Relaxed structures from a DFT study of GaEt3 adsorbed on fluorinated α-Al2O3(0001), with 15.3 bridging F per nm²

They can include metastable forms and reference structures, such as a clean host or a free molecule. Learned potentials proposed many of the starting structures, and made any amorphous part.

The free adsorbate (C6GaH15), relaxed in r2SCAN+rVV10:
22
C6GaH15
Ga 0.01 0.007 0.017
C -2.342 -0.821 1.616
C -0.964 -1.284 1.143
H -2.838 -1.567 2.244
H -2.277 0.1 2.199
H -3.006 -0.615 0.774
H -1.041 -2.225 0.586
H -0.322 -1.523 2
C 0.044 2.666 -1.29
C -0.779 1.773 -0.361
H 0.189 2.201 -2.268
H -0.431 3.636 -1.462
H 1.038 2.86 -0.883
H -0.946 2.27 0.602
H -1.784 1.613 -0.767
C 2.267 -1.87 -0.384
C 1.777 -0.462 -0.719
H 2.341 -2.023 0.695
H 1.584 -2.633 -0.763
H 3.253 -2.08 -0.809
H 1.738 -0.313 -1.805
H 2.492 0.29 -0.364

A slab (Al42C6F42GaH15O42), relaxed in r2SCAN+rVV10 with the first 28 atoms held:
148
Lattice="12.5758 0 0 -6.2879 10.891 0 0 0 27" pbc="T T F"
F 10.91 0.639 5
F 1.387 1.123 5.001
F 3.873 1.349 5.001
F 6.419 2.195 5.001
F 9.472 2.679 5
F -0.618 2.905 5
F 1.928 3.751 5
F 4.981 4.235 5
F 7.466 4.461 5
F -2.563 5.307 5
F 0.489 5.791 5
F 2.975 6.017 5
F 5.521 6.863 5
F -4.002 7.347 5
F -1.516 7.573 5
F 1.03 8.419 5.001
F 4.082 8.903 5
F 6.568 9.129 5
F -3.462 9.975 5
F -0.409 10.459 5
F 2.077 10.684 5
Al 5.391 1.038 5.824
Al 0.899 2.593 5.824
Al 8.984 4.149 5.824
Al 4.492 5.705 5.824
Al 0.001 7.261 5.824
Al -4.49 8.817 5.824
Al 3.594 10.373 5.824
Al 2.696 0.519 6.153
Al 10.78 2.074 6.153
Al 6.289 3.631 6.153
Al 1.797 5.186 6.152
Al -2.694 6.742 6.153
Al 5.391 8.298 6.152
Al 0.899 9.854 6.153
O 4.28 0.076 7.066
O 6.778 0.556 7.066
O 9.605 0.924 7.066
O -0.212 1.632 7.066
O 2.287 2.112 7.066
O 5.114 2.48 7.066
O 7.873 3.188 7.066
O 10.372 3.668 7.066
O 0.622 4.036 7.066
O 3.381 4.744 7.066
O 5.88 5.224 7.066
O 8.706 5.592 7.066
O -1.11 6.3 7.066
O 1.389 6.78 7.066
O 4.215 7.147 7.066
O 6.975 7.856 7.066
O -3.103 8.336 7.066
O -0.276 8.704 7.066
O 2.483 9.412 7.066
O 4.982 9.892 7.066
O -4.767 10.259 7.066
Al 0.001 0 7.882
Al 8.085 1.556 7.882
Al 3.594 3.112 7.881
Al -0.898 4.668 7.881
Al 7.187 6.224 7.882
Al 2.696 7.78 7.88
Al -1.796 9.335 7.882
Al 5.391 1.037 8.427
Al 0.898 2.592 8.426
Al 8.983 4.149 8.427
Al 4.494 5.705 8.426
Al 0 7.262 8.426
Al -4.49 8.817 8.426
Al 3.594 10.373 8.426
O 8.362 0.113 9.242
O 11.189 0.483 9.243
O 1.112 0.961 9.242
O 3.87 1.668 9.241
O 6.697 2.039 9.242
O 9.197 2.517 9.242
O -0.62 3.226 9.244
O 2.205 3.594 9.242
O 4.704 4.074 9.244
O 7.463 4.78 9.243
O -2.286 5.151 9.241
O 0.215 5.63 9.242
O 2.973 6.336 9.242
O 5.8 6.706 9.242
O 8.299 7.185 9.242
O -1.52 7.893 9.242
O 1.308 8.26 9.244
O 3.808 8.741 9.241
O 6.566 9.448 9.242
O -3.184 9.817 9.242
O -0.684 10.296 9.243
Al 2.695 0.517 10.163
Al 10.78 2.074 10.164
Al 6.29 3.631 10.164
Al 1.797 5.187 10.152
Al -2.696 6.744 10.163
Al 5.393 8.299 10.162
Al 0.899 9.855 10.164
Al 0.001 0.001 10.479
Al 8.085 1.556 10.478
Al 3.594 3.108 10.477
Al -0.901 4.67 10.477
Al 7.187 6.223 10.479
Al 2.7 7.782 10.477
Al -1.795 9.335 10.479
F 7.056 0.401 11.311
F 9.601 1.242 11.311
F -0.484 1.471 11.312
F 2.561 1.954 11.305
F 5.11 2.796 11.308
F 7.6 3.025 11.311
F -1.929 3.513 11.308
F 0.617 4.364 11.315
F 3.1 4.575 11.315
F 6.156 5.069 11.312
F 8.702 5.91 11.311
F -1.383 6.141 11.305
F 1.676 6.621 11.315
F 4.215 7.464 11.304
F 6.702 7.693 11.311
F -2.825 8.181 11.312
F -0.279 9.02 11.312
F 2.212 9.251 11.307
F 5.26 9.736 11.311
F -4.772 10.577 11.312
F -2.282 10.804 11.311
H 1.371 2.881 13.437
H 4.029 5.976 13.428
H 0.015 6.732 13.431
H 3.954 3.063 13.637
H -1.126 4.41 13.647
H 2.583 8.127 13.628
H 3.314 1.56 14.293
C 1.89 3.23 14.338
Ga 1.806 5.2 14.332
H -2.101 5.724 14.298
C 0.058 6.115 14.335
C 3.472 6.256 14.329
H 4.211 8.322 14.27
C 3.301 2.648 14.409
C -1.154 5.187 14.415
C 3.274 7.77 14.397
H 1.279 2.863 15.17
H 4.099 5.912 15.161
H 0.049 6.834 15.163
H 3.777 2.877 15.365
H -1.193 4.666 15.375
H 2.846 8.073 15.355

A slab (Al42C6F42GaH15O42), relaxed in r2SCAN+rVV10 with the first 28 atoms held:
148
Lattice="12.5758 0 0 -6.2879 10.891 0 0 0 27" pbc="T T F"
F 10.91 0.639 5
F 1.387 1.123 5.001
F 3.873 1.349 5.001
F 6.419 2.195 5.001
F 9.472 2.679 5
F -0.618 2.905 5
F 1.928 3.751 5
F 4.981 4.235 5
F 7.466 4.461 5
F -2.563 5.307 5
F 0.489 5.791 5
F 2.975 6.017 5
F 5.521 6.863 5
F -4.002 7.347 5
F -1.516 7.573 5
F 1.03 8.419 5.001
F 4.082 8.903 5
F 6.568 9.129 5
F -3.462 9.975 5
F -0.409 10.459 5
F 2.077 10.684 5
Al 5.391 1.038 5.824
Al 0.899 2.593 5.824
Al 8.984 4.149 5.824
Al 4.492 5.705 5.824
Al 0.001 7.261 5.824
Al -4.49 8.817 5.824
Al 3.594 10.373 5.824
Al 2.696 0.519 6.153
Al 10.78 2.075 6.152
Al 6.289 3.631 6.153
Al 1.798 5.186 6.152
Al -2.694 6.743 6.152
Al 5.39 8.298 6.152
Al 0.899 9.854 6.153
O 4.28 0.076 7.066
O 6.779 0.556 7.066
O 9.605 0.924 7.066
O -0.212 1.632 7.066
O 2.287 2.112 7.066
O 5.114 2.48 7.066
O 7.873 3.188 7.066
O 10.371 3.668 7.066
O 0.622 4.036 7.065
O 3.382 4.744 7.066
O 5.88 5.224 7.066
O 8.707 5.592 7.066
O -1.11 6.3 7.066
O 1.389 6.78 7.066
O 4.215 7.148 7.066
O 6.975 7.856 7.066
O -3.102 8.336 7.066
O -0.276 8.704 7.066
O 2.483 9.412 7.066
O 4.982 9.892 7.066
O -4.767 10.26 7.066
Al 0.001 0 7.88
Al 8.085 1.556 7.881
Al 3.594 3.112 7.882
Al -0.897 4.669 7.88
Al 7.187 6.224 7.881
Al 2.696 7.779 7.882
Al -1.796 9.336 7.882
Al 5.391 1.038 8.426
Al 0.901 2.594 8.425
Al 8.982 4.151 8.425
Al 4.492 5.706 8.426
Al 0.001 7.261 8.426
Al -4.49 8.817 8.426
Al 3.593 10.371 8.425
O 8.363 0.114 9.243
O 11.189 0.483 9.24
O 1.112 0.962 9.243
O 3.871 1.669 9.242
O 6.698 2.038 9.242
O 9.197 2.518 9.241
O -0.621 3.225 9.24
O 2.207 3.595 9.241
O 4.706 4.074 9.242
O 7.463 4.781 9.241
O -2.286 5.15 9.243
O 0.214 5.629 9.241
O 2.972 6.336 9.242
O 5.799 6.707 9.242
O 8.299 7.186 9.241
O -1.519 7.892 9.242
O 1.307 8.262 9.241
O 3.807 8.741 9.242
O 6.565 9.449 9.241
O -3.184 9.818 9.242
O -0.684 10.297 9.242
Al 10.78 2.075 10.149
Al 2.697 0.519 10.163
Al 6.289 3.632 10.164
Al 1.798 5.187 10.163
Al -2.694 6.744 10.162
Al 5.39 8.299 10.164
Al 0.899 9.854 10.163
Al 0.002 0.001 10.477
Al 8.085 1.556 10.477
Al 3.595 3.113 10.478
Al -0.897 4.669 10.477
Al 7.186 6.225 10.478
Al 2.696 7.779 10.478
Al -1.796 9.336 10.478
F 7.06 0.402 11.313
F 9.606 1.244 11.31
F -0.487 1.475 11.309
F 2.565 1.957 11.308
F 5.11 2.798 11.31
F 7.602 3.027 11.306
F -1.929 3.509 11.31
F 0.617 4.352 11.305
F 3.108 4.581 11.311
F 6.159 5.069 11.311
F 8.703 5.912 11.307
F -1.385 6.135 11.313
F 1.665 6.624 11.31
F 4.211 7.467 11.311
F 6.702 7.695 11.31
F -2.824 8.181 11.31
F -0.281 9.022 11.311
F 2.209 9.248 11.308
F 5.258 9.739 11.306
F -4.774 10.581 11.313
F -2.282 10.804 11.311
H 1.112 2.604 13.345
H 8.872 4.39 13.334
H 3.456 10.234 13.327
H 12.173 0.115 13.698
H 8.331 1.901 13.701
H -0.768 4.332 13.697
C 0.963 3.145 14.281
H 1.658 3.991 14.281
C 8.485 3.996 14.275
H 7.405 4.171 14.28
H 4.378 9.071 14.272
C 3.991 10.095 14.268
C 11.383 0.245 14.446
Ga 10.768 2.118 14.4
C -0.491 3.586 14.45
C 8.838 2.52 14.45
H 1.269 2.473 15.087
H 8.917 4.605 15.073
H 3.248 10.165 15.067
H 11.892 0.102 15.408
H 8.461 2.147 15.412
H -0.625 4.101 15.409

A slab (Al42C6F42GaH15O42), relaxed in r2SCAN+rVV10 with the first 28 atoms held:
148
Lattice="12.5758 0 0 -6.2879 10.891 0 0 0 27" pbc="T T F"
F 10.91 0.639 5
F 1.387 1.123 5.001
F 3.873 1.349 5.001
F 6.419 2.195 5.001
F 9.472 2.679 5
F -0.618 2.905 5
F 1.928 3.751 5
F 4.981 4.235 5
F 7.466 4.461 5
F -2.563 5.307 5
F 0.489 5.791 5
F 2.975 6.017 5
F 5.521 6.863 5
F -4.002 7.347 5
F -1.516 7.573 5
F 1.03 8.419 5.001
F 4.082 8.903 5
F 6.568 9.129 5
F -3.462 9.975 5
F -0.409 10.459 5
F 2.077 10.684 5
Al 5.391 1.038 5.824
Al 0.899 2.593 5.824
Al 8.984 4.149 5.824
Al 4.492 5.705 5.824
Al 0.001 7.261 5.824
Al -4.49 8.817 5.824
Al 3.594 10.373 5.824
Al 2.696 0.518 6.153
Al 10.78 2.074 6.153
Al 6.289 3.631 6.152
Al 1.797 5.186 6.152
Al -2.694 6.742 6.152
Al 5.391 8.299 6.152
Al 0.899 9.854 6.153
O 4.28 0.076 7.066
O 6.778 0.556 7.066
O 9.605 0.924 7.066
O -0.212 1.632 7.066
O 2.287 2.112 7.066
O 5.114 2.481 7.065
O 7.873 3.188 7.065
O 10.371 3.668 7.066
O 0.622 4.036 7.066
O 3.381 4.744 7.065
O 5.88 5.223 7.066
O 8.707 5.592 7.065
O -1.11 6.3 7.065
O 1.389 6.779 7.065
O 4.215 7.147 7.065
O 6.975 7.855 7.065
O -3.103 8.335 7.066
O -0.277 8.703 7.066
O 2.483 9.412 7.065
O 4.982 9.891 7.066
O -4.768 10.259 7.066
Al 0.001 0 7.882
Al 8.086 1.556 7.882
Al 3.595 3.111 7.879
Al -0.898 4.668 7.88
Al 7.188 6.223 7.881
Al 2.696 7.78 7.879
Al -1.796 9.335 7.882
Al 5.391 1.036 8.425
Al 0.898 2.593 8.426
Al 8.984 4.149 8.426
Al 4.493 5.705 8.425
Al 0 7.262 8.425
Al -4.491 8.816 8.426
Al 3.594 10.373 8.426
O 8.361 0.114 9.241
O 11.188 0.482 9.242
O 1.111 0.96 9.24
O 3.87 1.668 9.239
O 6.697 2.039 9.241
O 9.197 2.517 9.242
O -0.621 3.224 9.242
O 2.206 3.597 9.243
O 4.703 4.073 9.244
O 7.464 4.78 9.24
O -2.286 5.15 9.242
O 0.213 5.629 9.239
O 2.973 6.334 9.241
O 5.799 6.707 9.24
O 8.299 7.185 9.242
O -1.52 7.892 9.242
O 1.307 8.262 9.24
O 3.807 8.74 9.24
O 6.565 9.447 9.242
O -3.184 9.816 9.241
O -0.684 10.296 9.242
Al 2.694 0.516 10.16
Al 10.78 2.074 10.164
Al 6.289 3.63 10.16
Al 1.795 5.188 10.154
Al -2.694 6.742 10.165
Al 5.391 8.298 10.162
Al 0.898 9.855 10.164
Al 0 -0.001 10.479
Al 8.085 1.557 10.478
Al 3.594 3.109 10.474
Al -0.9 4.667 10.476
Al 7.188 6.224 10.477
Al 2.694 7.782 10.474
Al -1.795 9.335 10.479
F 7.054 0.402 11.31
F 9.6 1.242 11.311
F -0.485 1.469 11.31
F 2.558 1.955 11.297
F 5.107 2.797 11.31
F 7.598 3.026 11.309
F -1.925 3.512 11.312
F 0.619 4.353 11.306
F 3.104 4.575 11.328
F 6.152 5.068 11.299
F 8.701 5.909 11.311
F -1.382 6.136 11.311
F 1.665 6.622 11.3
F 4.207 7.464 11.308
F 6.698 7.689 11.312
F -2.825 8.18 11.311
F -0.28 9.021 11.311
F 2.211 9.251 11.307
F 5.258 9.734 11.31
F -4.772 10.575 11.309
F -2.282 10.806 11.309
H 1.022 2.679 13.318
H 5.046 6.129 13.377
H 3.561 2.368 13.648
H 0.917 5.723 13.596
H 2.559 7.747 13.614
H 6.023 3.762 13.667
H 1.396 1.25 14.274
C 1.47 2.343 14.255
Ga 3.147 4.788 14.346
H 7.085 5.005 14.319
C 4.962 5.559 14.308
C 2.912 2.83 14.4
C 6.098 4.543 14.426
C 1.575 5.975 14.434
C 1.901 7.469 14.441
H 1.006 8.095 14.367
H 0.839 2.724 15.061
H 5.029 6.311 15.103
H 1.002 5.704 15.33
H 3.332 2.497 15.359
H 6.084 4.04 15.396
H 2.424 7.757 15.356

A slab (Al42C6F42GaH15O42), relaxed in r2SCAN+rVV10 with the first 28 atoms held:
148
Lattice="12.5758 0 0 -6.2879 10.891 0 0 0 27" pbc="T T F"
F 10.91 0.639 5
F 1.387 1.123 5.001
F 3.873 1.349 5.001
F 6.419 2.195 5.001
F 9.472 2.679 5
F -0.618 2.905 5
F 1.928 3.751 5
F 4.981 4.235 5
F 7.466 4.461 5
F -2.563 5.307 5
F 0.489 5.791 5
F 2.975 6.017 5
F 5.521 6.863 5
F -4.002 7.347 5
F -1.516 7.573 5
F 1.03 8.419 5.001
F 4.082 8.903 5
F 6.568 9.129 5
F -3.462 9.975 5
F -0.409 10.459 5
F 2.077 10.684 5
Al 5.391 1.038 5.824
Al 0.899 2.593 5.824
Al 8.984 4.149 5.824
Al 4.492 5.705 5.824
Al 0.001 7.261 5.824
Al -4.49 8.817 5.824
Al 3.594 10.373 5.824
Al 2.696 0.519 6.153
Al 10.78 2.074 6.153
Al 6.289 3.631 6.152
Al 1.797 5.186 6.152
Al -2.694 6.742 6.152
Al 5.391 8.299 6.152
Al 0.899 9.854 6.153
O 4.28 0.076 7.066
O 6.778 0.556 7.066
O 9.605 0.924 7.066
O -0.211 1.632 7.066
O 2.287 2.112 7.066
O 5.113 2.48 7.066
O 7.873 3.188 7.066
O 10.371 3.668 7.066
O 0.622 4.036 7.066
O 3.381 4.744 7.066
O 5.88 5.224 7.066
O 8.707 5.591 7.065
O -1.11 6.299 7.065
O 1.389 6.78 7.066
O 4.215 7.148 7.066
O 6.974 7.856 7.066
O -3.103 8.335 7.066
O -0.277 8.703 7.066
O 2.483 9.412 7.066
O 4.982 9.892 7.066
O -4.768 10.259 7.066
Al 0.001 0 7.882
Al 8.085 1.556 7.881
Al 3.594 3.112 7.881
Al -0.897 4.667 7.881
Al 7.187 6.224 7.881
Al 2.695 7.78 7.881
Al -1.796 9.335 7.881
Al 5.389 1.036 8.425
Al 0.9 2.593 8.427
Al 8.985 4.149 8.425
Al 4.491 5.707 8.425
Al 0.001 7.261 8.425
Al -4.491 8.816 8.427
Al 3.594 10.373 8.427
O 8.361 0.114 9.243
O 11.188 0.482 9.243
O 1.113 0.961 9.243
O 3.871 1.668 9.243
O 6.698 2.038 9.239
O 9.197 2.518 9.243
O -0.62 3.224 9.241
O 2.207 3.594 9.243
O 4.705 4.073 9.24
O 7.463 4.781 9.239
O -2.285 5.15 9.241
O 0.215 5.629 9.241
O 2.971 6.337 9.241
O 5.798 6.705 9.243
O 8.298 7.184 9.243
O -1.52 7.891 9.241
O 1.307 8.262 9.241
O 3.807 8.741 9.241
O 6.565 9.448 9.243
O -3.184 9.817 9.242
O -0.685 10.295 9.241
Al 6.288 3.63 10.147
Al 2.695 0.518 10.165
Al 10.781 2.074 10.165
Al 1.799 5.187 10.163
Al -2.694 6.74 10.162
Al 5.39 8.299 10.165
Al 0.897 9.854 10.163
Al 0.001 0 10.479
Al 8.086 1.557 10.478
Al 3.594 3.111 10.479
Al -0.894 4.668 10.476
Al 7.186 6.224 10.478
Al 2.693 7.782 10.476
Al -1.797 9.332 10.476
F 7.05 0.404 11.308
F 9.599 1.244 11.312
F -0.485 1.469 11.312
F 2.566 1.957 11.313
F 5.116 2.798 11.307
F 7.596 3.031 11.307
F -1.925 3.514 11.307
F 0.621 4.354 11.31
F 3.114 4.584 11.308
F 6.154 5.062 11.307
F 8.702 5.902 11.308
F -1.383 6.136 11.31
F 1.667 6.625 11.31
F 4.208 7.467 11.307
F 6.7 7.69 11.312
F -2.826 8.177 11.31
F -0.282 9.022 11.31
F 2.208 9.251 11.31
F 5.259 9.736 11.312
F -4.772 10.578 11.312
F -2.281 10.801 11.307
H 4.612 1.191 13.429
H 9.235 3.403 13.423
H 5.011 6.303 13.429
H 7.478 1.524 13.675
H 3.864 3.65 13.677
H 7.514 5.721 13.681
H 3.091 1.333 14.304
C 4.155 1.591 14.335
H 9.873 2.01 14.29
C 9.119 2.803 14.328
C 5.586 6.499 14.336
H 5.895 7.549 14.304
Ga 6.286 3.632 14.435
C 7.698 2.255 14.462
C 4.388 3.096 14.465
C 6.772 5.543 14.467
H 4.596 1.049 15.175
H 9.373 3.452 15.169
H 4.895 6.389 15.175
H 7.59 1.69 15.396
H 3.954 3.474 15.399
H 7.315 5.73 15.402
